Relaxed structures: I41/amd ZrSiO4(100) on I4/mmm Ba2PbO4(110)

2 cells of ZrSiO4(100) on 2 of Ba2PbO4(110), with [001] along [1-10]; the film is strained by +1.8% and +0.3% in the plane and −0.4% along its normal. The learned potential PET-MAD placed the film on the substrate, for up to three pairs of terminations. DFT then relaxed up to 6 Å on each side of the interface, with the rest of the substrate held and the rest of the film rigid, and the same atoms of each slab alone.

The interface (24 Ba, 144 O, 12 Pb, 24 Si and 24 Zr atoms), relaxed in r2SCAN+rVV10:
228
Lattice="6.0957 0 0 0 13.2447 0 0 0 50.4" pbc="T T F"
O 1.032 0.002 6.545
O 4.08 6.624 6.545
O 3.252 2.075 7.629
O 0.204 4.543 7.621
Pb 5.917 6.62 7.569
O 0.204 8.698 7.629
O 3.252 11.165 7.621
Pb 2.869 13.242 7.569
Ba 6.04 1.981 7.736
Ba 2.993 4.64 7.736
Ba 2.993 8.604 7.736
Ba 6.041 11.262 7.736
O 1.633 6.62 9.018
O 4.681 13.243 9.018
O 4.775 6.62 9.384
O 1.727 13.243 9.384
Ba 3.094 1.901 10.73
O 6.065 2.16 10.658
O 3.016 4.461 10.658
Ba 0.05 4.72 10.73
Pb 3.057 6.621 10.676
Ba 0.046 8.524 10.73
O 3.018 8.782 10.658
O 6.064 11.083 10.658
Ba 3.098 11.342 10.73
Pb 0.009 13.243 10.676
O 1.524 0 12.242
O 4.572 0 12.242
O 1.524 6.622 12.242
O 4.572 6.622 12.242
Pb 3.048 0 13.766
Ba 0 1.917 13.766
O 3.048 2.161 13.766
O 0 4.462 13.766
Ba 3.048 4.705 13.766
Pb 0 6.622 13.766
Ba 3.048 8.54 13.766
O 0 8.783 13.766
O 3.048 11.084 13.766
Ba 0 11.327 13.766
O 1.524 0 15.29
O 4.572 0 15.29
O 1.524 6.622 15.29
O 4.572 6.622 15.29
Pb 0 0 16.814
Ba 3.048 1.917 16.814
O 0 2.161 16.814
O 3.048 4.462 16.814
Ba 0 4.705 16.814
Pb 3.048 6.622 16.814
Ba 0 8.54 16.814
O 3.048 8.783 16.814
O 0 11.084 16.814
Ba 3.048 11.327 16.814
O 1.524 0 18.338
O 4.572 0 18.338
O 1.524 6.622 18.338
O 4.572 6.622 18.338
Ba 3.055 8.551 19.848
Ba 0.003 1.9 19.855
O 3.119 2.148 19.865
O 6.053 4.463 19.879
Ba 3.053 4.695 19.851
Pb 6.09 6.623 19.854
O 6.031 8.781 19.883
O 3.095 11.094 19.853
Ba 0.008 11.344 19.856
Pb 3.056 13.243 19.878
O 1.502 0.008 21.319
O 1.543 6.635 21.295
O 4.699 6.602 21.541
O 4.502 13.22 21.524
O 0.077 2.099 22.742
O 3.008 4.516 22.662
O 3.061 8.727 22.653
Ba 6.059 4.649 22.813
Ba 6.033 8.594 22.818
O 0.13 11.141 22.765
Ba 3.151 1.964 22.926
Pb 2.992 6.623 22.869
Ba 3.13 11.282 22.932
Pb 0.062 13.243 22.92
O 1.737 0.016 24.279
O 1.354 6.636 24.284
O 4.401 0.01 24.765
O 4.067 6.634 24.979
O 4.811 3.367 25.089
O 4.808 9.908 25.089
O 2.505 2.142 26.021
O 2.503 11.131 26.023
Zr 2.069 0.014 26.19
Si 5.164 0.014 26.178
Si 3.604 3.362 26.177
O 2.437 4.519 26.165
Zr 2.02 6.637 26.164
Si 5.083 6.636 26.237
O 2.435 8.756 26.163
Si 3.603 9.912 26.179
O 0.145 1.244 26.334
O 0.061 5.397 26.307
O 0.059 7.876 26.303
O 0.145 12.03 26.336
Zr 0.48 3.315 26.368
Zr 0.478 9.96 26.365
O 3.99 0.015 27.329
O 3.98 6.638 27.445
O 4.58 3.315 27.502
O 4.579 9.958 27.503
O 1.625 0.015 28.338
O 0.931 3.31 28.343
O 1.585 6.638 28.322
O 0.931 9.963 28.342
Si 0.493 0.015 29.515
Zr 3.541 0.015 29.501
O 5.493 1.231 29.502
O 5.492 5.413 29.524
Si 0.482 6.637 29.52
Zr 3.518 6.638 29.508
O 5.492 7.861 29.525
O 5.493 12.043 29.502
O 3.094 2.1 29.555
Si 2.02 3.321 29.566
Zr 5.042 3.33 29.554
O 3.089 4.542 29.556
O 3.089 8.732 29.556
Zr 5.042 9.944 29.554
Si 2.019 9.953 29.565
O 3.093 11.174 29.554
O 1.56 0.014 30.747
O 0.906 3.327 30.747
O 1.56 6.636 30.747
O 0.906 9.949 30.747
O 3.954 0.015 31.61
O 4.608 3.325 31.61
O 3.954 6.638 31.61
O 4.608 9.948 31.61
Zr 1.997 0.015 32.822
Si 5.047 0.015 32.822
O 0.038 1.23 32.823
O 2.426 2.112 32.822
Zr 0.469 3.326 32.822
Si 3.515 3.325 32.822
O 2.429 4.541 32.823
O 0.038 5.422 32.822
Zr 1.997 6.637 32.822
Si 5.047 6.637 32.822
O 0.038 7.853 32.823
O 2.426 8.735 32.822
Zr 0.469 9.948 32.822
Si 3.515 9.948 32.822
O 2.429 11.163 32.823
O 0.038 12.044 32.822
O 3.954 0.016 34.035
O 4.608 3.325 34.035
O 3.954 6.638 34.035
O 4.608 9.947 34.035
O 1.56 0.014 34.898
O 0.906 3.327 34.898
O 1.56 6.637 34.898
O 0.906 9.949 34.898
Si 0.467 0.014 36.11
Zr 3.517 0.015 36.11
O 5.477 1.23 36.111
O 3.086 2.11 36.11
Si 1.999 3.326 36.11
Zr 5.044 3.326 36.11
O 3.086 4.542 36.111
O 5.474 5.423 36.11
Si 0.467 6.637 36.11
Zr 3.517 6.637 36.11
O 5.477 7.852 36.111
O 3.086 8.733 36.11
Si 1.999 9.949 36.11
Zr 5.044 9.948 36.11
O 3.086 11.164 36.111
O 5.474 12.046 36.11
O 1.56 0.014 37.322
O 0.906 3.327 37.322
O 1.56 6.636 37.322
O 0.906 9.949 37.322
O 3.954 0.015 38.186
O 4.608 3.325 38.185
O 3.954 6.638 38.186
O 4.608 9.948 38.185
Zr 1.978 0.015 39.396
Si 5.038 0.014 39.398
O 0.021 1.236 39.392
O 2.443 2.104 39.391
Zr 0.489 3.326 39.397
Si 3.523 3.325 39.397
O 2.445 4.546 39.391
O 0.022 5.415 39.392
Zr 1.978 6.637 39.396
Si 5.038 6.636 39.398
O 0.021 7.859 39.392
O 2.443 8.726 39.391
Zr 0.489 9.948 39.397
Si 3.523 9.947 39.397
O 2.445 11.169 39.391
O 0.022 12.038 39.392
O 3.927 0.013 40.608
O 4.632 3.326 40.607
O 3.927 6.635 40.608
O 4.632 9.949 40.607
O 1.494 0.013 41.444
O 0.973 3.325 41.443
O 1.494 6.635 41.444
O 0.973 9.948 41.443
Zr 3.423 0.012 42.632
Zr 5.135 3.324 42.631
Zr 3.423 6.635 42.632
Zr 5.135 9.946 42.631
Si 0.491 0.012 42.786
O 5.442 1.206 42.803
O 3.12 2.131 42.804
Si 1.974 3.324 42.787
O 3.118 4.519 42.805
O 5.44 5.441 42.804
Si 0.491 6.635 42.786
O 5.442 7.828 42.803
O 3.12 8.753 42.804
Si 1.974 9.946 42.787
O 3.118 11.142 42.805
O 5.44 12.063 42.804
O 1.714 0.014 43.833
O 0.749 3.324 43.831
O 1.714 6.636 43.833
O 0.749 9.946 43.831

The strained slab of I41/amd ZrSiO4(100) alone (96 O, 24 Si and 24 Zr atoms), relaxed in r2SCAN+rVV10:
144
Lattice="6.0957 0 0 0 13.2447 0 0 0 32" pbc="T T F"
O 3.809 0.016 6.639
O 4.782 3.327 6.639
O 3.809 6.638 6.639
O 4.782 9.95 6.639
Si 5.038 0.016 7.685
O 0.088 1.208 7.667
O 2.407 2.136 7.667
Si 3.553 3.327 7.685
O 2.407 4.519 7.668
O 0.088 5.447 7.668
Si 5.038 6.638 7.685
O 0.088 7.83 7.667
O 2.407 8.758 7.667
Si 3.553 9.949 7.685
O 2.407 11.141 7.668
O 0.088 12.069 7.668
Zr 2.098 0.016 7.831
Zr 0.397 3.327 7.831
Zr 2.098 6.638 7.832
Zr 0.397 9.95 7.831
O 4.038 0.017 9.024
O 4.553 3.327 9.024
O 4.038 6.639 9.025
O 4.553 9.949 9.024
O 1.601 0.017 9.859
O 0.894 3.328 9.858
O 1.601 6.639 9.859
O 0.894 9.95 9.858
Si 0.49 0.017 11.068
Zr 3.55 0.017 11.071
O 5.508 1.24 11.073
O 3.084 2.105 11.072
Si 2.006 3.328 11.068
Zr 5.042 3.328 11.071
O 3.084 4.551 11.072
O 5.507 5.416 11.072
Si 0.49 6.639 11.068
Zr 3.55 6.639 11.071
O 5.508 7.862 11.073
O 3.084 8.727 11.072
Si 2.006 9.95 11.068
Zr 5.042 9.95 11.071
O 3.084 11.173 11.072
O 5.507 12.039 11.072
O 1.575 0.016 12.28
O 0.921 3.329 12.28
O 1.575 6.639 12.28
O 0.921 9.951 12.28
O 3.968 0.018 13.144
O 4.623 3.328 13.143
O 3.968 6.64 13.144
O 4.623 9.95 13.143
Zr 2.012 0.017 14.356
Si 5.062 0.017 14.356
O 0.053 1.233 14.356
O 2.441 2.114 14.355
Zr 0.484 3.328 14.356
Si 3.53 3.328 14.356
O 2.444 4.543 14.357
O 0.053 5.424 14.356
Zr 2.012 6.639 14.356
Si 5.062 6.64 14.356
O 0.053 7.855 14.356
O 2.441 8.737 14.355
Zr 0.484 9.951 14.356
Si 3.53 9.95 14.356
O 2.444 11.166 14.357
O 0.053 12.046 14.356
O 3.969 0.018 15.568
O 4.623 3.327 15.568
O 3.969 6.64 15.568
O 4.623 9.95 15.568
O 1.575 0.016 16.431
O 0.921 3.329 16.431
O 1.575 6.639 16.431
O 0.921 9.951 16.431
Si 0.482 0.017 17.644
Zr 3.532 0.017 17.644
O 5.492 1.232 17.644
O 3.1 2.112 17.643
Si 2.014 3.328 17.644
Zr 5.059 3.328 17.644
O 3.101 4.544 17.644
O 5.489 5.426 17.643
Si 0.482 6.639 17.644
Zr 3.532 6.64 17.644
O 5.492 7.854 17.644
O 3.1 8.735 17.643
Si 2.014 9.951 17.644
Zr 5.059 9.951 17.644
O 3.101 11.166 17.644
O 5.489 12.048 17.643
O 1.575 0.016 18.856
O 0.921 3.329 18.856
O 1.575 6.639 18.856
O 0.921 9.951 18.856
O 3.968 0.018 19.719
O 4.623 3.328 19.719
O 3.968 6.64 19.719
O 4.623 9.95 19.719
Zr 1.993 0.017 20.93
Si 5.053 0.016 20.932
O 0.036 1.239 20.926
O 2.458 2.106 20.925
Zr 0.504 3.328 20.93
Si 3.538 3.327 20.931
O 2.459 4.549 20.925
O 0.037 5.418 20.925
Zr 1.993 6.639 20.93
Si 5.053 6.639 20.932
O 0.036 7.861 20.926
O 2.458 8.728 20.925
Si 3.538 9.949 20.931
Zr 0.504 9.951 20.93
O 2.459 11.171 20.925
O 0.037 12.04 20.925
O 3.942 0.015 22.142
O 4.647 3.328 22.141
O 3.942 6.638 22.142
O 4.647 9.951 22.141
O 1.508 0.015 22.977
O 0.988 3.328 22.976
O 1.508 6.638 22.977
O 0.988 9.95 22.976
Zr 3.438 0.015 24.166
Zr 5.15 3.326 24.164
Zr 3.438 6.637 24.166
Zr 5.15 9.948 24.164
Si 0.505 0.014 24.32
O 5.457 1.208 24.336
O 3.135 2.133 24.338
Si 1.989 3.326 24.32
O 3.133 4.521 24.338
O 5.455 5.443 24.338
Si 0.505 6.637 24.32
O 5.457 7.831 24.336
O 3.135 8.755 24.338
Si 1.989 9.949 24.32
O 3.133 11.144 24.338
O 5.455 12.066 24.338
O 1.729 0.016 25.367
O 0.764 3.326 25.365
O 1.729 6.639 25.367
O 0.764 9.948 25.365
